Relaxed structures from a DFT study of an O vacancy near the interface of amorphous HfO2 on amorphous InGaZnO4

They can include metastable forms and reference structures, such as a clean host or a free molecule. Learned potentials proposed many of the starting structures, and made any amorphous part.

A reaction's end (Ga20H2Hf40In20O159Zn20), relaxed in r2SCAN:
261
Lattice="11 0 0 0 11 0 0 0 26.3517" pbc="T T T"
O 7.834 1.019 0.109
H 4.268 1.42 0.051
In 1.709 9.297 0.245
H 4.565 0.787 0.428
O 4.397 5.678 0.423
O 3.426 8.214 0.578
Ga 0.917 4.337 0.722
In 9.482 2.208 0.904
O 10.415 5.622 0.899
O 0.188 7.993 1.114
Zn 5.248 2.658 1.178
O 7.687 9.757 1.506
O 7.213 5.507 1.711
Zn 6.99 7.622 1.674
In 4.84 9.781 1.66
In 9.728 9.582 1.892
O 0.752 10.342 1.851
Zn 7.214 0.615 2.04
In 1.887 1.091 2.003
O 0.776 2.881 2.015
O 1.885 5.406 1.964
Ga 9.028 5.565 2.248
In 3.689 6.673 2.167
O 3.675 2.252 2.266
O 6.694 2.553 2.379
O 8.816 7.502 2.371
Ga 0.681 6.795 2.464
O 9.207 0.916 2.688
O 9.25 3.719 2.665
O 5.337 7.896 2.771
Zn 2.96 3.883 2.949
O 3.181 10.528 2.896
Zn 6.336 4.373 3.089
O 2.007 7.882 3.086
O 5.922 0.009 3.47
O 4.551 4.97 3.488
Ga 1.609 9.643 3.605
O 10.498 5.977 3.659
Zn 4.266 0.982 3.755
In 0.111 3.887 3.818
Zn 8.176 2.467 3.874
O 10.377 9.34 3.958
O 1.201 0.699 4.13
O 7.639 6.02 4.524
In 9.136 7.641 4.542
In 10.186 0.423 4.63
O 1.997 4.08 4.624
In 5.761 7.27 4.736
Ga 6.862 10.438 4.899
O 6.787 3.34 5.044
O 3.656 6.888 4.98
O 7.304 8.699 5.009
O 10.188 2.702 5.228
O 8.193 0.732 5.299
O 3.741 1.785 5.426
O 2.044 9.478 5.464
In 3.66 4.878 5.585
Ga 7.262 4.88 5.927
In 2.02 0.682 6.113
Zn 5.437 2.215 6.083
Ga 2.994 8.071 6.169
O 5.638 5.677 6.333
O 5.987 0.141 6.386
O 9.918 7.568 6.496
O 10.96 10.798 6.533
O 4.755 8.53 6.741
Zn 0.385 8.857 6.795
Ga 10.629 3.116 6.971
Ga 7.737 1.036 7.137
O 8.341 4.952 7.417
O 1.821 7.494 7.448
O 0.075 4.827 7.462
Ga 4.87 10.197 7.508
O 0.997 1.985 7.627
O 3.281 4.545 7.603
Ga 9.764 6.156 7.618
O 6.461 2.32 7.723
Zn 5.551 7.023 7.746
O 3.13 10.77 7.727
O 9.194 2.227 7.803
Zn 1.745 5.663 8.118
O 8.452 10.656 8.129
In 10.402 0.453 8.472
O 7.2 7.307 8.7
In 7.795 3.521 8.946
O 0.578 9.586 8.866
O 5.732 10.453 9.091
Zn 2.016 2.324 9.187
Ga 4.197 4.571 9.282
O 4.513 6.48 9.278
In 7.554 9.225 9.283
Ga 2.363 10.032 9.269
O 10.248 6.73 9.358
Zn 5.495 1.443 9.464
O 3.927 2.712 9.571
O 6.09 4.507 10.035
O 3.631 8.936 10.002
O 2.405 5.429 10.133
Ga 10.887 8.387 10.104
O 2.147 0.504 10.301
O 7.18 1.991 10.285
O 10.1 0.98 10.441
O 9.023 4.008 10.598
In 6.327 6.622 10.567
Ga 3.151 7.177 10.556
O 9.257 9.079 10.631
Ga 9.627 5.731 10.8
O 1.329 2.797 10.965
O 1.387 7.927 11.088
O 6.472 8.792 11.106
Ga 4.915 9.886 11.094
O 5.062 0.714 11.339
In 8.309 0.665 11.361
Zn 0.653 0.615 11.586
In 3.38 1.866 11.591
O 8.173 6.462 11.637
Zn 6.757 3.347 11.719
Ga 1.699 4.448 11.658
O 10.995 5.249 11.922
O 4.541 6.768 11.902
O 3.479 3.935 12.173
In 9.873 3.237 12.435
In 8.561 8.461 12.571
O 0.256 9.944 12.559
O 4.208 9.434 12.762
O 7.925 2.177 12.892
Ga 4.464 5.241 12.894
Ga 1.04 8.324 12.971
O 8.04 10.514 13.021
O 10.751 1.551 13.202
O 6.188 4.541 13.155
O 2.602 1.004 13.311
O 1.998 6.675 13.441
O 10.37 7.493 13.384
Zn 5.491 8.252 13.45
O 1.136 3.91 13.596
Zn 7.755 5.806 13.735
O 7.191 7.634 13.859
Zn 10.251 10.714 13.949
O 9.366 4.601 13.986
Hf 0.2 5.724 14.137
Zn 3.264 10.319 14.14
Hf 1.403 2.114 14.463
Hf 7.402 0.962 14.609
O 4.249 5.503 14.726
O 1.834 8.844 14.726
O 5.634 2.241 15.035
Hf 2.978 7.118 15.254
O 4.688 8.213 15.292
Hf 5.665 4.218 15.384
O 8.945 10.865 15.381
O 0.646 0.304 15.505
O 8.404 2.343 15.725
O 7.328 5.204 15.706
O 6.072 10.813 15.7
O 2.86 2.608 15.83
O 1.628 5.645 15.823
O 0.061 2.775 15.928
O 10.178 6 15.926
O 3.323 10.731 16.037
Hf 9.184 4.244 16.196
Hf 4.51 1.246 16.498
Hf 9.976 1.133 16.57
Hf 5.843 9.011 16.737
Hf 1.282 9.72 16.689
O 7.513 8.004 16.907
O 2.394 7.835 17.117
O 10.798 8.234 17.121
O 5.359 4.227 17.311
Hf 0.594 6.39 17.449
Hf 1.754 3.327 17.471
O 10.875 4.311 17.653
O 10.468 10.576 17.8
O 5.086 7.367 17.861
O 5.848 1.438 18.008
O 8.3 4.56 17.967
Hf 6.752 6.072 18.103
Hf 9.029 8.713 18.121
O 3.459 2.24 18.239
O 9.314 1.932 18.315
O 2.232 10.233 18.321
O 2.11 5.113 18.541
O 5.084 9.884 18.476
O 7.938 10.357 18.53
O 1.011 1.955 18.649
Hf 3.531 8.461 18.948
Hf 5.215 3.174 19.121
O 8.128 7.127 19.174
Hf 9.82 3.721 19.3
O 10.575 6.087 19.318
Hf 9.666 0.359 19.641
O 1.642 7.723 19.64
Hf 6.301 0.211 19.712
Hf 2.549 0.802 19.653
O 5.832 5.256 19.658
O 9.966 8.96 19.951
O 6.814 2.436 20.167
O 4.542 1.221 20.336
Hf 1.384 5.72 20.363
O 0.519 0.133 20.597
O 8.621 4.689 20.553
O 4.247 7.542 20.595
O 2.986 9.863 20.563
O 4.142 3.783 20.742
O 0.42 3.991 20.712
O 9.669 2.154 20.792
O 8.087 0.136 20.896
Hf 9.254 6.595 20.903
Hf 0.805 9.078 20.994
O 2.264 1.953 21.353
O 5.98 9.858 21.391
Hf 4.693 5.665 21.535
O 0.157 6.99 21.734
Hf 7.537 3.422 21.753
O 7.897 7.753 21.808
Hf 0.381 2.19 21.862
O 2.558 5.897 21.959
O 6.526 5.104 22.248
Hf 4.199 9.113 22.167
Hf 4.114 2.301 22.271
Hf 7.915 9.706 22.337
O 2.075 8.645 22.558
O 10.038 9.537 22.552
O 4.02 0.153 22.752
O 6.135 2.289 22.907
O 8.969 5.597 22.859
O 5.117 7.298 22.996
O 4.166 4.236 23.156
O 0.581 0.774 23.435
O 8.641 2.857 23.353
Hf 1.535 6.93 23.43
O 0.357 3.349 23.513
Hf 7.237 6.661 23.513
O 8.399 0.04 24.029
O 7.235 8.711 24.034
O 3.193 2.067 24.201
Hf 9.672 4.383 24.371
O 3.97 9.162 24.397
Hf 10.356 10.393 24.357
O 0.109 5.979 24.588
O 2.977 6.271 24.649
Hf 3.983 0.152 24.71
Hf 7.217 1.988 24.69
O 5.882 5.782 24.831
O 5.955 0.278 24.925
O 0.611 8.598 24.855
Hf 1.157 2.031 24.998
Hf 3.985 4.372 25.119
O 8.498 6.283 25.25
Hf 4.604 7.393 25.305
O 5.587 3.135 25.708
O 8.24 3.567 25.71
Hf 10.173 7.242 25.844
O 9.308 9.188 25.842
Hf 7.324 9.907 25.754
O 10.689 0.821 25.882
O 10.761 3.357 25.947
O 2.28 0.297 25.991
O 2.288 3.63 26.005
Zn 6.932 4.967 26.244
O 6.184 8.242 26.33

A reaction's end (Ga20H2Hf40In20O159Zn20), relaxed in r2SCAN:
261
Lattice="11 0 0 0 11 0 0 0 26.3517" pbc="T T T"
O 7.924 1.126 0.098
O 5.98 8.582 0.182
In 1.722 9.317 0.219
O 4.371 5.752 0.428
H 5.145 0.45 0.573
O 3.462 8.315 0.646
Ga 0.859 4.351 0.704
O 10.347 5.583 0.83
In 9.637 2.139 0.978
H 4.57 0.572 1.055
O 0.256 7.94 1.096
Zn 5.265 2.732 1.203
O 7.649 9.857 1.491
O 7.218 5.497 1.741
Zn 7.016 7.574 1.662
O 0.768 10.301 1.817
In 1.869 1.066 1.921
O 0.707 2.836 1.947
In 4.838 9.458 1.929
In 9.726 9.584 1.903
O 1.83 5.356 1.991
Zn 7.336 0.706 2.098
O 3.657 2.202 2.165
Ga 9.044 5.553 2.238
In 3.681 6.521 2.272
O 8.834 7.532 2.283
O 6.645 2.494 2.465
Ga 0.717 6.813 2.495
O 9.318 0.8 2.652
O 9.239 3.687 2.667
O 5.402 7.683 2.834
O 3.239 10.497 2.764
Zn 2.947 3.756 3.012
O 2.071 7.864 3.097
Zn 6.387 4.351 3.178
O 5.86 10.863 3.309
O 4.538 4.837 3.441
O 10.478 5.984 3.617
Ga 1.627 9.638 3.588
Zn 4.269 0.975 3.709
In 0.111 3.884 3.815
O 10.436 9.283 3.934
Zn 8.261 2.52 4.02
O 1.255 0.632 4.068
O 7.67 6.01 4.543
In 9.161 7.628 4.549
In 10.226 0.368 4.636
O 1.977 4.035 4.64
Ga 6.849 10.438 4.811
In 5.802 7.255 4.864
O 7.337 8.715 4.92
O 3.68 6.784 4.951
O 6.803 3.364 5.064
O 8.178 0.732 5.211
O 10.179 2.654 5.198
O 3.744 1.783 5.356
O 2.148 9.471 5.407
In 3.699 4.773 5.618
Ga 7.299 4.884 5.975
In 2.052 0.653 6.103
Zn 5.414 2.235 6.093
Ga 3.003 8.006 6.108
O 5.958 0.124 6.282
O 5.665 5.653 6.38
O 9.928 7.551 6.504
O 0.008 10.749 6.512
O 4.784 8.476 6.684
Zn 0.406 8.819 6.834
Ga 10.638 3.09 6.96
Ga 7.739 1 7.094
O 0.099 4.804 7.427
O 1.841 7.467 7.41
Ga 4.89 10.16 7.449
O 8.37 4.929 7.458
O 1 1.951 7.618
O 3.284 4.505 7.642
Ga 9.793 6.134 7.627
O 6.463 2.264 7.711
O 3.158 10.739 7.716
O 9.193 2.192 7.77
Zn 5.542 7.004 7.795
O 8.477 10.6 8.039
Zn 1.76 5.64 8.118
In 10.405 0.426 8.463
O 7.21 7.286 8.718
In 7.797 3.481 8.95
O 0.597 9.559 8.867
O 5.761 10.417 9.027
Zn 2.023 2.3 9.182
Ga 4.202 4.535 9.317
O 4.513 6.454 9.313
In 7.576 9.214 9.272
Ga 2.39 10.012 9.262
Zn 5.495 1.387 9.439
O 10.286 6.7 9.368
O 3.936 2.668 9.582
O 3.648 8.909 10.011
O 6.088 4.482 10.068
Ga 10.906 8.364 10.113
O 2.405 5.406 10.159
O 2.156 0.474 10.306
O 7.162 1.972 10.287
O 10.067 0.957 10.44
O 9.035 3.981 10.595
In 6.344 6.601 10.579
Ga 3.155 7.153 10.581
O 9.274 9.053 10.64
Ga 9.643 5.704 10.799
O 1.333 2.754 10.976
O 1.402 7.916 11.112
O 6.492 8.781 11.121
Ga 4.918 9.841 11.112
In 8.26 0.612 11.35
O 5.086 0.66 11.328
Zn 0.634 0.614 11.56
In 3.4 1.819 11.583
Zn 6.726 3.318 11.721
Ga 1.707 4.406 11.663
O 8.191 6.429 11.655
O -0.001 5.215 11.939
O 4.556 6.752 11.932
O 3.504 3.899 12.163
In 9.841 3.205 12.424
In 8.565 8.436 12.572
O 0.293 9.963 12.587
O 4.205 9.401 12.781
O 7.905 2.147 12.899
Ga 4.468 5.209 12.898
Ga 1.049 8.33 12.981
O 8.111 10.501 13.068
O 10.765 1.56 13.226
O 6.194 4.515 13.186
O 2.657 1.007 13.346
O 10.387 7.484 13.389
Zn 5.49 8.202 13.442
O 2.004 6.681 13.469
O 1.194 3.918 13.61
Zn 7.768 5.788 13.713
O 7.199 7.615 13.87
Zn 10.212 10.72 13.926
O 9.379 4.579 13.999
Hf 0.212 5.711 14.126
Zn 3.276 10.307 14.15
Hf 1.422 2.114 14.448
Hf 7.427 0.97 14.629
O 4.247 5.488 14.735
O 1.841 8.843 14.754
O 5.657 2.249 15.068
Hf 2.981 7.103 15.264
O 4.694 8.194 15.301
Hf 5.68 4.227 15.387
O 8.965 10.882 15.424
O 0.668 0.315 15.535
O 8.435 2.359 15.732
O 7.337 5.219 15.715
O 6.085 10.824 15.716
O 2.879 2.601 15.841
O 0.101 2.798 15.938
O 1.641 5.625 15.851
O 10.191 6.013 15.921
O 3.357 10.71 16.059
Hf 9.185 4.265 16.194
Hf 4.511 1.254 16.502
Hf 10.011 1.157 16.581
Hf 5.825 9.03 16.728
Hf 1.285 9.72 16.68
O 7.502 8.039 16.918
O 2.39 7.833 17.132
O 10.791 8.251 17.13
O 5.379 4.275 17.332
Hf 1.75 3.348 17.449
Hf 0.59 6.402 17.444
O 10.867 4.329 17.663
O 10.445 10.589 17.835
O 5.074 7.392 17.882
O 5.849 1.47 18.024
O 8.296 4.594 17.98
Hf 6.733 6.093 18.106
Hf 9.023 8.747 18.117
O 3.461 2.275 18.249
O 9.313 1.968 18.317
O 2.222 10.241 18.326
O 5.08 9.912 18.489
O 1.017 1.954 18.622
O 2.102 5.128 18.556
O 7.933 10.388 18.568
Hf 3.523 8.484 18.939
Hf 5.207 3.209 19.123
O 8.109 7.161 19.18
Hf 9.793 3.773 19.302
O 10.569 6.1 19.329
Hf 9.631 0.406 19.638
Hf 2.54 0.833 19.633
Hf 6.283 0.235 19.713
O 5.829 5.292 19.685
O 1.642 7.741 19.651
O 9.952 8.906 19.971
O 6.804 2.479 20.186
O 4.536 1.267 20.339
Hf 1.374 5.734 20.363
O 0.481 0.158 20.596
O 8.614 4.747 20.581
O 4.238 7.581 20.606
O 2.972 9.895 20.564
O 0.417 4.003 20.711
O 9.64 2.196 20.786
O 4.125 3.833 20.752
O 8.07 0.16 20.929
Hf 9.242 6.675 20.887
Hf 0.797 9.101 20.968
O 2.252 1.972 21.341
O 5.962 9.886 21.408
Hf 4.682 5.711 21.546
O 0.144 7.024 21.739
Hf 0.363 2.208 21.837
Hf 7.534 3.463 21.759
O 7.878 7.808 21.849
O 2.543 5.934 21.973
Hf 4.174 9.146 22.154
Hf 4.099 2.362 22.252
O 6.504 5.138 22.29
Hf 7.872 9.759 22.373
O 2.049 8.693 22.555
O 9.992 9.565 22.566
O 4.042 0.204 22.724
O 6.113 2.325 22.938
O 8.945 5.64 22.879
O 5.082 7.35 23.009
O 4.151 4.296 23.191
O 8.658 2.844 23.326
O 0.578 0.793 23.423
Hf 1.508 6.976 23.417
O 0.35 3.373 23.489
Hf 7.226 6.706 23.518
O 8.37 0.06 24.063
O 7.147 8.747 24.121
O 3.145 2.098 24.157
Hf 9.66 4.406 24.337
Hf 10.375 10.406 24.347
O 3.925 9.245 24.405
O 0.088 6.012 24.576
Hf 3.973 0.238 24.66
Hf 7.208 2.08 24.712
O 2.959 6.394 24.687
O 0.608 8.643 24.844
O 5.865 5.913 24.888
Hf 1.151 2.078 24.961
O 5.899 0.349 25.125
Hf 3.957 4.447 25.15
O 8.445 6.428 25.27
Hf 4.573 7.486 25.309
O 8.121 3.72 25.566
O 5.48 3.121 25.722
Hf 7.396 9.994 25.769
O 10.803 0.786 25.891
O 10.695 3.338 25.907
O 2.229 3.714 25.947
Hf 10.171 7.258 25.861
O 9.342 9.237 25.885
O 2.426 0.367 26.068
Zn 6.933 5.08 26.26

A reaction's end (Ga20H2Hf40In20O159Zn20), relaxed in r2SCAN:
261
Lattice="11 0 0 0 11 0 0 0 26.3517" pbc="T T T"
O 7.858 1.03 0.091
O 6.118 8.359 0.074
In 1.714 9.286 0.236
O 4.388 5.728 0.425
Ga 0.916 4.334 0.726
O 3.46 8.278 0.659
H 5.305 10.849 0.717
In 9.518 2.208 0.88
O 10.411 5.61 0.916
Zn 5.142 2.209 0.971
O 0.211 7.97 1.123
O 7.679 9.781 1.528
Zn 6.992 7.516 1.612
O 7.189 5.455 1.697
In 4.85 9.582 1.832
In 1.888 1.063 1.911
In 9.719 9.551 1.879
O 0.741 10.317 1.85
O 0.716 2.845 1.985
O 1.865 5.367 2.004
Zn 7.245 0.616 2.053
Ga 9.003 5.535 2.248
In 3.656 6.614 2.191
O 3.606 2.196 2.332
O 6.541 2.452 2.274
O 8.798 7.471 2.337
Ga 0.661 6.769 2.479
O 9.205 0.937 2.695
O 9.205 3.696 2.662
O 5.363 7.779 2.793
O 3.205 10.462 2.834
Zn 6.2 4.236 2.912
Zn 2.942 3.825 2.983
O 1.995 7.845 3.115
O 5.872 10.897 3.433
O 4.523 4.934 3.491
Ga 1.62 9.632 3.586
Zn 4.239 0.95 3.745
O 10.472 5.948 3.662
Zn 8.15 2.441 3.831
In 0.091 3.855 3.8
O 10.337 9.313 3.944
O 1.223 0.628 4.106
O 7.66 6 4.539
In 9.125 7.617 4.538
In 10.192 0.4 4.611
O 1.963 4.056 4.647
In 5.783 7.189 4.764
Ga 6.846 10.392 4.877
O 6.775 3.272 4.994
O 3.672 6.846 4.984
O 7.287 8.658 5.005
O 10.203 2.652 5.216
O 8.179 0.68 5.27
O 3.735 1.745 5.429
O 2.069 9.448 5.446
In 3.641 4.838 5.595
Ga 7.266 4.805 5.883
In 2.019 0.637 6.106
Zn 5.434 2.17 6.072
Ga 3.002 8.037 6.162
O 5.642 5.594 6.335
O 5.973 0.101 6.358
O 9.916 7.539 6.491
O 10.963 10.76 6.515
O 4.764 8.479 6.747
Zn 0.387 8.821 6.789
Ga 10.639 3.08 6.958
Ga 7.742 0.995 7.111
O 8.337 4.903 7.385
O 1.819 7.461 7.432
O 0.069 4.791 7.458
Ga 4.874 10.153 7.498
O 1.001 1.945 7.621
O 3.266 4.513 7.611
Ga 9.752 6.119 7.601
O 6.47 2.279 7.701
Zn 5.567 6.961 7.74
O 3.135 10.727 7.721
O 9.198 2.187 7.782
Zn 1.732 5.637 8.123
O 8.457 10.615 8.102
In 10.403 0.417 8.459
O 7.21 7.269 8.697
In 7.801 3.487 8.929
O 0.585 9.558 8.854
O 5.745 10.426 9.072
Zn 2.027 2.293 9.175
Ga 4.197 4.543 9.284
O 4.516 6.45 9.273
O 10.252 6.699 9.341
In 7.559 9.195 9.271
Ga 2.369 10.004 9.27
Zn 5.501 1.408 9.452
O 3.938 2.682 9.561
O 6.097 4.481 10.024
O 3.641 8.912 10.004
O 2.401 5.409 10.129
Ga 10.891 8.356 10.09
O 2.154 0.478 10.297
O 7.181 1.968 10.275
O 10.097 0.952 10.427
O 9.027 3.984 10.583
In 6.331 6.597 10.568
Ga 3.155 7.152 10.554
O 9.265 9.052 10.619
Ga 9.632 5.707 10.787
O 1.343 2.769 10.955
O 1.391 7.913 11.08
O 6.481 8.772 11.097
Ga 4.921 9.856 11.101
O 5.069 0.684 11.326
In 8.309 0.649 11.36
Zn 0.652 0.612 11.573
In 3.39 1.842 11.584
O 8.181 6.441 11.63
Zn 6.754 3.335 11.707
Ga 1.705 4.421 11.654
O 10.998 5.225 11.913
O 4.544 6.751 11.893
O 3.497 3.919 12.149
In 9.865 3.229 12.436
In 8.573 8.448 12.565
O 0.269 9.945 12.561
O 4.22 9.418 12.774
O 7.927 2.168 12.885
Ga 4.465 5.228 12.893
Ga 1.05 8.324 12.968
O 8.057 10.503 13.025
O 6.19 4.53 13.146
O 10.769 1.554 13.197
O 2.629 1.003 13.321
O 2.007 6.683 13.444
O 10.383 7.484 13.37
Zn 5.504 8.246 13.471
O 1.169 3.913 13.588
Zn 7.762 5.79 13.717
O 7.204 7.62 13.849
O 9.383 4.595 13.983
Zn 10.268 10.717 13.952
Hf 0.215 5.719 14.131
Zn 3.278 10.314 14.151
Hf 1.423 2.116 14.461
Hf 7.418 0.966 14.617
O 4.256 5.509 14.722
O 1.843 8.85 14.732
O 5.651 2.252 15.049
Hf 2.983 7.125 15.263
O 4.699 8.214 15.308
Hf 5.673 4.229 15.391
O 8.966 10.879 15.385
O 0.666 0.314 15.511
O 8.423 2.352 15.721
O 7.343 5.202 15.682
O 6.087 10.823 15.708
O 2.875 2.617 15.831
O 1.639 5.645 15.826
O 0.082 2.793 15.921
O 10.19 6.008 15.914
O 3.346 10.73 16.05
Hf 9.188 4.258 16.195
Hf 4.521 1.26 16.506
Hf 9.999 1.152 16.573
Hf 1.293 9.726 16.701
Hf 5.838 9.031 16.758
O 7.511 8.031 16.917
O 2.394 7.843 17.125
O 10.799 8.248 17.123
O 5.377 4.264 17.322
Hf 0.595 6.402 17.446
Hf 1.76 3.347 17.466
O 10.876 4.327 17.654
O 10.474 10.592 17.807
O 5.085 7.392 17.888
O 5.852 1.46 18.016
O 8.302 4.595 17.964
Hf 6.75 6.098 18.128
Hf 9.034 8.738 18.128
O 3.468 2.271 18.243
O 9.324 1.963 18.307
O 2.24 10.244 18.335
O 2.11 5.134 18.544
O 5.094 9.91 18.502
O 7.947 10.384 18.543
O 1.022 1.959 18.627
Hf 3.539 8.485 18.983
Hf 5.216 3.202 19.131
O 8.127 7.16 19.186
Hf 9.815 3.759 19.305
O 10.582 6.113 19.32
Hf 9.665 0.392 19.638
Hf 6.304 0.238 19.73
Hf 2.558 0.827 19.653
O 5.843 5.284 19.682
O 1.656 7.752 19.666
O 9.976 8.959 19.959
O 6.827 2.47 20.159
O 4.549 1.256 20.342
Hf 1.387 5.746 20.367
O 0.513 0.161 20.599
O 8.624 4.737 20.56
O 4.258 7.582 20.628
O 2.99 9.906 20.592
O 0.425 4.011 20.703
O 9.67 2.184 20.782
O 4.153 3.823 20.758
O 8.1 0.154 20.909
Hf 9.261 6.647 20.912
Hf 0.804 9.109 21.014
O 2.268 1.984 21.339
O 5.983 9.906 21.427
Hf 4.688 5.71 21.564
Hf 7.52 3.476 21.748
O 0.166 7.017 21.741
Hf 0.384 2.207 21.847
O 7.898 7.797 21.824
O 2.557 5.923 21.972
Hf 4.19 9.194 22.225
Hf 4.113 2.337 22.282
O 6.524 5.158 22.275
Hf 7.914 9.745 22.362
O 2.08 8.68 22.584
O 10.059 9.547 22.556
O 4.035 0.218 22.799
O 6.136 2.328 22.883
O 8.984 5.649 22.865
O 5.096 7.367 23.039
O 4.17 4.287 23.182
O 8.632 2.907 23.335
O 0.58 0.798 23.428
Hf 1.537 6.957 23.439
O 0.36 3.374 23.493
Hf 7.259 6.699 23.533
O 8.442 0.046 24.03
O 7.248 8.731 24.084
O 3.158 2.121 24.179
Hf 9.688 4.405 24.363
Hf 10.381 10.41 24.36
O 3.972 9.25 24.477
O 0.121 5.993 24.601
Hf 7.221 2.039 24.679
O 2.977 6.334 24.68
Hf 4.011 0.266 24.793
O 6.007 0.312 24.876
O 5.909 5.881 24.868
O 0.61 8.6 24.863
Hf 1.165 2.072 24.977
Hf 4.003 4.401 25.148
O 8.507 6.301 25.265
Hf 4.608 7.446 25.3
O 5.688 3.248 25.628
O 8.309 3.567 25.722
Hf 7.346 9.96 25.771
O 10.71 0.845 25.883
O 10.789 3.382 25.917
Hf 10.177 7.242 25.86
O 9.329 9.212 25.885
O 2.268 0.291 26.025
O 2.301 3.662 26.014
Zn 6.902 4.882 26.23
H 4.185 1.448 26.346
